Relaxed structures from a DFT study of these cases:
- CF3COOH adsorbed on bare TiN(100)
- the reaction CF3COOH → O2CCF3* + H* (with the H going to the surface's N) on bare TiN(100)

They can include metastable forms and reference structures, such as a clean host or a free molecule. Learned potentials proposed many of the starting structures, and made any amorphous part.

A slab (C2F3HN52O2Ti52), relaxed in r2SCAN+rVV10 with the first 52 atoms held:
112
Lattice="10.77 0 0 0 10.77 0 0 0 25" pbc="T T F"
N 0 0 6
Ti 2.071 0.414 6
N 4.142 0.828 6
Ti 6.214 1.243 6
N 8.285 1.657 6
Ti 10.356 2.071 6
N 1.657 2.485 6
Ti 3.728 2.9 6
N 5.799 3.314 6
Ti 7.87 3.728 6
N 9.942 4.142 6
Ti 1.243 4.557 6
N 3.314 4.971 6
Ti 5.385 5.385 6
N 7.456 5.799 6
Ti 9.527 6.214 6
N 0.828 6.628 6
Ti 2.9 7.042 6
N 4.971 7.456 6
Ti 7.042 7.87 6
N 9.113 8.285 6
Ti 0.414 8.699 6
N 2.485 9.113 6
Ti 4.557 9.527 6
N 6.628 9.942 6
Ti 8.699 10.356 6
Ti 0 0 8.112
N 2.071 0.414 8.112
Ti 4.142 0.828 8.112
N 6.214 1.243 8.112
Ti 8.285 1.657 8.112
N 10.356 2.071 8.112
Ti 1.657 2.485 8.112
N 3.728 2.9 8.112
Ti 5.799 3.314 8.112
N 7.87 3.728 8.112
Ti 9.942 4.142 8.112
N 1.243 4.557 8.112
Ti 3.314 4.971 8.112
N 5.385 5.385 8.112
Ti 7.456 5.799 8.112
N 9.527 6.214 8.112
Ti 0.828 6.628 8.112
N 2.9 7.042 8.112
Ti 4.971 7.456 8.112
N 7.042 7.87 8.112
Ti 9.113 8.285 8.112
N 0.414 8.699 8.112
Ti 2.485 9.113 8.112
N 4.557 9.527 8.112
Ti 6.628 9.942 8.112
N 8.699 10.356 8.112
Ti 2.054 0.398 10.229
N 4.137 0.825 10.236
Ti 6.215 1.244 10.214
N 8.287 1.654 10.237
Ti 10.361 2.056 10.222
N 1.658 2.49 10.239
Ti 3.729 2.896 10.213
N 5.8 3.313 10.232
Ti 7.87 3.73 10.213
N 9.942 4.143 10.237
Ti 1.242 4.575 10.236
N 3.313 4.973 10.235
Ti 5.383 5.382 10.213
N 7.458 5.799 10.236
Ti 9.534 6.237 10.236
N 0.823 6.639 10.249
Ti 2.88 7.05 10.23
N 4.971 7.455 10.235
Ti 7.059 7.872 10.23
Ti 0.412 8.702 10.17
N 2.474 9.111 10.246
Ti 4.537 9.521 10.235
N 6.628 9.94 10.239
Ti 8.729 10.343 10.235
N 9.123 8.288 10.252
N 0.005 10.763 10.281
Ti 4.146 0.847 12.226
Ti 8.259 1.66 12.228
Ti 1.678 2.514 12.235
Ti 5.798 3.312 12.227
Ti 9.932 4.122 12.228
Ti 3.334 4.969 12.227
Ti 7.453 5.773 12.229
Ti 4.997 7.445 12.227
Ti 6.597 9.956 12.227
N 2.091 0.43 12.346
Ti 0.845 6.536 12.27
Ti 8.992 8.246 12.299
Ti 2.587 9.115 12.265
N 8.675 10.365 12.338
Ti -0.001 0.148 12.381
N 6.213 1.248 12.387
N 10.351 2.088 12.409
N 3.736 2.903 12.383
N 7.862 3.726 12.381
N 1.251 4.554 12.403
N 5.387 5.377 12.381
N 9.523 6.195 12.364
N 2.914 7.032 12.351
N 7.028 7.863 12.411
N 4.56 9.531 12.403
N 0.43 8.662 12.684
C 0.135 9.014 14.064
O 0.093 10.312 14.313
O 9.57 8.389 14.404
F 2.384 8.732 14.731
F 1.121 6.943 14.757
H 9.12 9.098 14.884
C 1.118 8.288 15
F 0.901 8.461 16.29

A slab (C2F3HN52O2Ti52), relaxed in r2SCAN+rVV10 with the first 52 atoms held:
112
Lattice="10.77 0 0 0 10.77 0 0 0 25" pbc="T T F"
N 0 0 6
Ti 2.071 0.414 6
N 4.142 0.828 6
Ti 6.214 1.243 6
N 8.285 1.657 6
Ti 10.356 2.071 6
N 1.657 2.485 6
Ti 3.728 2.9 6
N 5.799 3.314 6
Ti 7.87 3.728 6
N 9.942 4.142 6
Ti 1.243 4.557 6
N 3.314 4.971 6
Ti 5.385 5.385 6
N 7.456 5.799 6
Ti 9.527 6.214 6
N 0.828 6.628 6
Ti 2.9 7.042 6
N 4.971 7.456 6
Ti 7.042 7.87 6
N 9.113 8.285 6
Ti 0.414 8.699 6
N 2.485 9.113 6
Ti 4.557 9.527 6
N 6.628 9.942 6
Ti 8.699 10.356 6
Ti 0 0 8.112
N 2.071 0.414 8.112
Ti 4.142 0.828 8.112
N 6.214 1.243 8.112
Ti 8.285 1.657 8.112
N 10.356 2.071 8.112
Ti 1.657 2.485 8.112
N 3.728 2.9 8.112
Ti 5.799 3.314 8.112
N 7.87 3.728 8.112
Ti 9.942 4.142 8.112
N 1.243 4.557 8.112
Ti 3.314 4.971 8.112
N 5.385 5.385 8.112
Ti 7.456 5.799 8.112
N 9.527 6.214 8.112
Ti 0.828 6.628 8.112
N 2.9 7.042 8.112
Ti 4.971 7.456 8.112
N 7.042 7.87 8.112
Ti 9.113 8.285 8.112
N 0.414 8.699 8.112
Ti 2.485 9.113 8.112
N 4.557 9.527 8.112
Ti 6.628 9.942 8.112
N 8.699 10.356 8.112
Ti 2.076 0.41 10.231
N 4.144 0.827 10.247
Ti 6.216 1.232 10.219
N 8.286 1.651 10.245
Ti 10.357 2.067 10.232
N 1.658 2.485 10.243
Ti 3.729 2.903 10.231
N 5.799 3.315 10.241
Ti 7.87 3.724 10.219
N 9.941 4.147 10.244
Ti 1.245 4.562 10.235
N 3.313 4.976 10.247
Ti 5.378 5.398 10.242
N 7.456 5.796 10.23
Ti 9.525 6.241 10.228
N 0.827 6.631 10.249
Ti 2.9 7.048 10.241
Ti 7.056 7.888 10.189
Ti 0.389 8.694 10.235
Ti 4.576 9.52 10.235
N 6.629 9.941 10.239
Ti 8.69 10.331 10.222
N 10.769 10.767 10.245
N 4.971 7.457 10.268
N 9.115 8.286 10.278
N 2.485 9.113 10.251
Ti 4.148 0.826 12.246
Ti 8.284 1.666 12.241
Ti 1.66 2.483 12.24
Ti 5.801 3.315 12.237
Ti 9.942 4.135 12.236
Ti 3.317 4.983 12.248
Ti 7.457 5.781 12.216
Ti 0.812 6.642 12.248
N 7.037 7.827 12.159
Ti 2.503 9.114 12.246
Ti 10.766 10.763 12.239
Ti 5.006 7.468 12.325
N 8.711 10.383 12.309
N 2.073 0.415 12.389
N 6.218 1.242 12.387
N 10.359 2.073 12.389
N 3.729 2.903 12.389
N 7.874 3.725 12.383
N 1.242 4.559 12.39
N 5.394 5.383 12.403
N 9.52 6.214 12.386
N 2.9 7.048 12.399
N 0.396 8.701 12.396
N 4.554 9.535 12.373
Ti 6.627 9.958 12.358
Ti 9.055 8.277 12.556
O 8.325 8.439 14.314
C 7.072 9.051 14.363
O 6.009 8.069 14.585
H 6.263 7.51 15.337
F 7.995 0.174 15.438
C 7.043 9.989 15.548
F 5.856 10.628 15.647
F 7.246 9.376 16.742

A slab (C2F3HN52O2Ti52), relaxed in r2SCAN+rVV10 with the first 52 atoms held:
112
Lattice="10.77 0 0 0 10.77 0 0 0 25" pbc="T T F"
N 0 0 6
Ti 2.071 0.414 6
N 4.142 0.828 6
Ti 6.214 1.243 6
N 8.285 1.657 6
Ti 10.356 2.071 6
N 1.657 2.485 6
Ti 3.728 2.9 6
N 5.799 3.314 6
Ti 7.87 3.728 6
N 9.942 4.142 6
Ti 1.243 4.557 6
N 3.314 4.971 6
Ti 5.385 5.385 6
N 7.456 5.799 6
Ti 9.527 6.214 6
N 0.828 6.628 6
Ti 2.9 7.042 6
N 4.971 7.456 6
Ti 7.042 7.87 6
N 9.113 8.285 6
Ti 0.414 8.699 6
N 2.485 9.113 6
Ti 4.557 9.527 6
N 6.628 9.942 6
Ti 8.699 10.356 6
Ti 0 0 8.112
N 2.071 0.414 8.112
Ti 4.142 0.828 8.112
N 6.214 1.243 8.112
Ti 8.285 1.657 8.112
N 10.356 2.071 8.112
Ti 1.657 2.485 8.112
N 3.728 2.9 8.112
Ti 5.799 3.314 8.112
N 7.87 3.728 8.112
Ti 9.942 4.142 8.112
N 1.243 4.557 8.112
Ti 3.314 4.971 8.112
N 5.385 5.385 8.112
Ti 7.456 5.799 8.112
N 9.527 6.214 8.112
Ti 0.828 6.628 8.112
N 2.9 7.042 8.112
Ti 4.971 7.456 8.112
N 7.042 7.87 8.112
Ti 9.113 8.285 8.112
N 0.414 8.699 8.112
Ti 2.485 9.113 8.112
N 4.557 9.527 8.112
Ti 6.628 9.942 8.112
N 8.699 10.356 8.112
Ti 2.069 0.413 10.234
N 4.142 0.827 10.242
Ti 6.215 1.243 10.231
N 8.286 1.655 10.243
Ti 10.357 2.069 10.225
N 1.654 2.49 10.245
Ti 3.724 2.902 10.233
N 5.797 3.316 10.243
Ti 7.866 3.736 10.234
N 9.94 4.143 10.238
Ti 1.238 4.581 10.23
N 3.311 4.972 10.247
Ti 5.379 5.388 10.234
Ti 9.542 6.234 10.209
Ti 2.872 7.037 10.23
N 4.969 7.456 10.248
Ti 7.063 7.867 10.232
N 9.116 8.284 10.243
Ti 0.402 8.673 10.212
N 2.485 9.112 10.241
Ti 4.564 9.525 10.226
N 6.632 9.939 10.246
Ti 8.707 10.338 10.227
N 7.457 5.8 10.252
N 0.828 6.627 10.278
N 0.002 10.766 10.252
Ti 4.145 0.826 12.239
Ti 8.287 1.658 12.238
Ti 1.655 2.475 12.24
Ti 5.798 3.317 12.241
Ti 9.937 4.138 12.228
Ti 3.303 4.979 12.247
N 9.506 6.179 12.242
Ti 4.98 7.46 12.24
Ti 2.486 9.116 12.23
Ti 6.636 9.936 12.247
Ti -0.001 0.002 12.256
Ti 7.457 5.798 12.266
N 0.439 8.732 12.253
N 2.075 0.416 12.392
N 6.214 1.243 12.389
N 10.356 2.07 12.386
N 3.725 2.901 12.39
N 7.87 3.724 12.387
N 1.235 4.562 12.387
N 5.38 5.385 12.391
N 2.89 7.046 12.387
N 7.046 7.869 12.388
Ti 9.118 8.286 12.381
N 4.561 9.527 12.386
N 8.702 10.354 12.38
Ti 0.805 6.636 12.555
O 0.254 6.974 14.32
C 9.918 7.832 14.44
F 8.36 6.031 14.836
O 10.318 9.059 15.042
C 8.903 7.184 15.367
F 7.86 7.998 15.608
H 0.083 8.84 15.821
F 9.4 6.821 16.569

A slab (C2F3HN52O2Ti52), relaxed in r2SCAN+rVV10 with the first 52 atoms held:
112
Lattice="10.77 0 0 0 10.77 0 0 0 25" pbc="T T F"
N 0 0 6
Ti 2.071 0.414 6
N 4.142 0.828 6
Ti 6.214 1.243 6
N 8.285 1.657 6
Ti 10.356 2.071 6
N 1.657 2.485 6
Ti 3.728 2.9 6
N 5.799 3.314 6
Ti 7.87 3.728 6
N 9.942 4.142 6
Ti 1.243 4.557 6
N 3.314 4.971 6
Ti 5.385 5.385 6
N 7.456 5.799 6
Ti 9.527 6.214 6
N 0.828 6.628 6
Ti 2.9 7.042 6
N 4.971 7.456 6
Ti 7.042 7.87 6
N 9.113 8.285 6
Ti 0.414 8.699 6
N 2.485 9.113 6
Ti 4.557 9.527 6
N 6.628 9.942 6
Ti 8.699 10.356 6
Ti 0 0 8.112
N 2.071 0.414 8.112
Ti 4.142 0.828 8.112
N 6.214 1.243 8.112
Ti 8.285 1.657 8.112
N 10.356 2.071 8.112
Ti 1.657 2.485 8.112
N 3.728 2.9 8.112
Ti 5.799 3.314 8.112
N 7.87 3.728 8.112
Ti 9.942 4.142 8.112
N 1.243 4.557 8.112
Ti 3.314 4.971 8.112
N 5.385 5.385 8.112
Ti 7.456 5.799 8.112
N 9.527 6.214 8.112
Ti 0.828 6.628 8.112
N 2.9 7.042 8.112
Ti 4.971 7.456 8.112
N 7.042 7.87 8.112
Ti 9.113 8.285 8.112
N 0.414 8.699 8.112
Ti 2.485 9.113 8.112
N 4.557 9.527 8.112
Ti 6.628 9.942 8.112
N 8.699 10.356 8.112
N 0.001 0.001 10.237
Ti 2.072 0.408 10.214
N 4.141 0.828 10.234
Ti 6.212 1.244 10.218
N 8.285 1.66 10.241
Ti 10.353 2.091 10.231
N 1.657 2.487 10.236
Ti 3.728 2.894 10.215
N 5.803 3.314 10.236
Ti 7.89 3.739 10.236
Ti 1.22 4.57 10.225
N 3.312 4.968 10.235
Ti 5.39 5.386 10.224
N 7.459 5.803 10.236
Ti 9.535 6.208 10.216
Ti 2.881 7.039 10.232
N 4.966 7.456 10.236
Ti 7.048 7.871 10.227
N 9.114 8.285 10.237
Ti 0.415 8.674 10.238
N 2.483 9.11 10.24
Ti 4.553 9.529 10.218
N 6.626 9.943 10.236
Ti 8.701 10.357 10.227
N 9.94 4.147 10.266
N 0.825 6.624 10.266
Ti 0.011 0.027 12.232
Ti 4.142 0.827 12.231
Ti 8.274 1.64 12.24
Ti 1.682 2.476 12.226
Ti 5.797 3.295 12.231
Ti 3.344 4.955 12.226
Ti 7.345 5.788 12.22
Ti 4.943 7.468 12.231
Ti 9.099 8.397 12.22
Ti 2.482 9.128 12.238
Ti 6.607 9.946 12.232
Ti 9.965 4.04 12.347
N 1.275 4.533 12.303
Ti 0.933 6.628 12.346
N 2.078 0.411 12.382
N 6.208 1.242 12.385
N 10.365 2.06 12.397
N 3.732 2.89 12.383
N 7.863 3.732 12.383
N 5.376 5.38 12.4
N 2.912 7.044 12.397
N 7.037 7.876 12.386
N 0.408 8.706 12.385
N 4.555 9.532 12.385
N 8.691 10.369 12.401
N 9.483 6.245 12.453
H 9.489 6.234 13.475
O 10.253 4.363 14.46
O 0.756 6.236 14.465
C 0.244 5.215 14.978
C 0.629 4.914 16.444
F 1.49 3.874 16.455
F 1.224 5.945 17.04
F 10.331 4.569 17.17

A slab (C2F3HN52O2Ti52), relaxed in r2SCAN+rVV10 with the first 52 atoms held:
112
Lattice="10.77 0 0 0 10.77 0 0 0 25" pbc="T T F"
N 0 0 6
Ti 2.071 0.414 6
N 4.142 0.828 6
Ti 6.214 1.243 6
N 8.285 1.657 6
Ti 10.356 2.071 6
N 1.657 2.485 6
Ti 3.728 2.9 6
N 5.799 3.314 6
Ti 7.87 3.728 6
N 9.942 4.142 6
Ti 1.243 4.557 6
N 3.314 4.971 6
Ti 5.385 5.385 6
N 7.456 5.799 6
Ti 9.527 6.214 6
N 0.828 6.628 6
Ti 2.9 7.042 6
N 4.971 7.456 6
Ti 7.042 7.87 6
N 9.113 8.285 6
Ti 0.414 8.699 6
N 2.485 9.113 6
Ti 4.557 9.527 6
N 6.628 9.942 6
Ti 8.699 10.356 6
Ti 0 0 8.112
N 2.071 0.414 8.112
Ti 4.142 0.828 8.112
N 6.214 1.243 8.112
Ti 8.285 1.657 8.112
N 10.356 2.071 8.112
Ti 1.657 2.485 8.112
N 3.728 2.9 8.112
Ti 5.799 3.314 8.112
N 7.87 3.728 8.112
Ti 9.942 4.142 8.112
N 1.243 4.557 8.112
Ti 3.314 4.971 8.112
N 5.385 5.385 8.112
Ti 7.456 5.799 8.112
N 9.527 6.214 8.112
Ti 0.828 6.628 8.112
N 2.9 7.042 8.112
Ti 4.971 7.456 8.112
N 7.042 7.87 8.112
Ti 9.113 8.285 8.112
N 0.414 8.699 8.112
Ti 2.485 9.113 8.112
N 4.557 9.527 8.112
Ti 6.628 9.942 8.112
N 8.699 10.356 8.112
Ti 2.063 0.396 10.229
N 4.14 0.828 10.234
Ti 6.216 1.244 10.214
N 8.287 1.652 10.236
Ti 10.36 2.049 10.235
N 1.658 2.485 10.234
Ti 3.73 2.899 10.213
N 5.8 3.315 10.232
Ti 7.868 3.731 10.213
N 9.942 4.139 10.238
Ti 1.243 4.572 10.226
N 3.314 4.973 10.236
Ti 5.384 5.385 10.213
N 7.459 5.801 10.237
Ti 9.539 6.241 10.23
N 0.824 6.637 10.249
Ti 2.875 7.048 10.248
N 4.969 7.457 10.24
Ti 7.057 7.875 10.222
Ti 0.41 8.698 10.169
N 2.476 9.109 10.244
Ti 4.542 9.525 10.234
N 6.625 9.942 10.24
Ti 8.717 10.338 10.229
N 0.003 10.758 10.244
N 9.121 8.289 10.285
Ti 4.147 0.85 12.226
Ti 8.265 1.662 12.227
Ti 1.668 2.509 12.226
Ti 5.8 3.315 12.227
Ti 9.927 4.109 12.23
Ti 3.338 4.965 12.229
Ti 7.46 5.774 12.229
Ti 4.996 7.448 12.231
Ti 6.602 9.962 12.235
Ti 10.767 0.099 12.264
N 9.519 6.187 12.327
Ti 0.838 6.495 12.291
Ti 2.578 9.14 12.258
N 8.685 10.373 12.348
N 2.083 0.43 12.352
N 6.212 1.251 12.384
N 10.352 2.074 12.402
N 3.736 2.903 12.381
N 7.864 3.726 12.383
N 1.248 4.539 12.403
N 5.386 5.378 12.38
N 2.913 7.04 12.395
N 7.027 7.866 12.411
Ti 8.972 8.28 12.393
N 4.56 9.537 12.402
N 0.461 8.725 12.683
C 0.119 8.408 14.07
O 9.596 8.324 14.299
O 0.762 7.079 14.42
H 1.714 7.215 14.548
F 0.335 10.677 14.709
F 2.148 9.447 14.815
C 0.786 9.427 15.015
F 0.581 9.228 16.3

A slab (C2F3HN52O2Ti52), relaxed in r2SCAN+rVV10 with the first 52 atoms held:
112
Lattice="10.77 0 0 0 10.77 0 0 0 25" pbc="T T F"
N 0 0 6
Ti 2.071 0.414 6
N 4.142 0.828 6
Ti 6.214 1.243 6
N 8.285 1.657 6
Ti 10.356 2.071 6
N 1.657 2.485 6
Ti 3.728 2.9 6
N 5.799 3.314 6
Ti 7.87 3.728 6
N 9.942 4.142 6
Ti 1.243 4.557 6
N 3.314 4.971 6
Ti 5.385 5.385 6
N 7.456 5.799 6
Ti 9.527 6.214 6
N 0.828 6.628 6
Ti 2.9 7.042 6
N 4.971 7.456 6
Ti 7.042 7.87 6
N 9.113 8.285 6
Ti 0.414 8.699 6
N 2.485 9.113 6
Ti 4.557 9.527 6
N 6.628 9.942 6
Ti 8.699 10.356 6
Ti 0 0 8.112
N 2.071 0.414 8.112
Ti 4.142 0.828 8.112
N 6.214 1.243 8.112
Ti 8.285 1.657 8.112
N 10.356 2.071 8.112
Ti 1.657 2.485 8.112
N 3.728 2.9 8.112
Ti 5.799 3.314 8.112
N 7.87 3.728 8.112
Ti 9.942 4.142 8.112
N 1.243 4.557 8.112
Ti 3.314 4.971 8.112
N 5.385 5.385 8.112
Ti 7.456 5.799 8.112
N 9.527 6.214 8.112
Ti 0.828 6.628 8.112
N 2.9 7.042 8.112
Ti 4.971 7.456 8.112
N 7.042 7.87 8.112
Ti 9.113 8.285 8.112
N 0.414 8.699 8.112
Ti 2.485 9.113 8.112
N 4.557 9.527 8.112
Ti 6.628 9.942 8.112
N 8.699 10.356 8.112
N 0.001 0.001 10.237
Ti 2.072 0.409 10.214
N 4.141 0.827 10.234
Ti 6.211 1.244 10.219
N 8.285 1.661 10.241
Ti 10.353 2.091 10.232
N 1.657 2.487 10.236
Ti 3.727 2.894 10.215
N 5.803 3.314 10.237
Ti 7.889 3.74 10.236
Ti 1.221 4.57 10.225
N 3.312 4.968 10.236
Ti 5.391 5.385 10.224
N 7.459 5.802 10.237
Ti 9.535 6.208 10.215
Ti 2.881 7.039 10.233
N 4.966 7.456 10.236
Ti 7.048 7.871 10.227
N 9.114 8.285 10.237
Ti 0.416 8.673 10.237
N 2.483 9.111 10.24
Ti 4.553 9.529 10.218
N 6.626 9.943 10.236
Ti 8.701 10.358 10.227
N 9.941 4.146 10.266
N 0.825 6.624 10.266
Ti 0.011 0.026 12.231
Ti 4.142 0.826 12.231
Ti 8.274 1.641 12.24
Ti 1.683 2.475 12.226
Ti 5.796 3.294 12.231
Ti 3.344 4.954 12.228
Ti 7.345 5.787 12.22
Ti 4.943 7.469 12.231
Ti 9.098 8.396 12.22
Ti 2.482 9.128 12.238
Ti 6.607 9.947 12.232
Ti 9.967 4.042 12.346
N 1.274 4.534 12.302
Ti 0.933 6.629 12.347
N 2.078 0.412 12.382
N 6.208 1.242 12.386
N 10.366 2.06 12.397
N 3.732 2.89 12.383
N 7.862 3.731 12.383
N 5.376 5.38 12.4
N 2.912 7.044 12.397
N 7.037 7.876 12.386
N 0.408 8.705 12.385
N 4.555 9.532 12.385
N 8.691 10.369 12.401
N 9.482 6.244 12.452
H 9.493 6.237 13.474
O 10.261 4.36 14.464
O 0.748 6.243 14.464
C 0.247 5.216 14.979
F 1.833 4.232 16.399
C 0.678 4.934 16.436
F 10.549 4.208 17.1
F 0.903 6.056 17.122
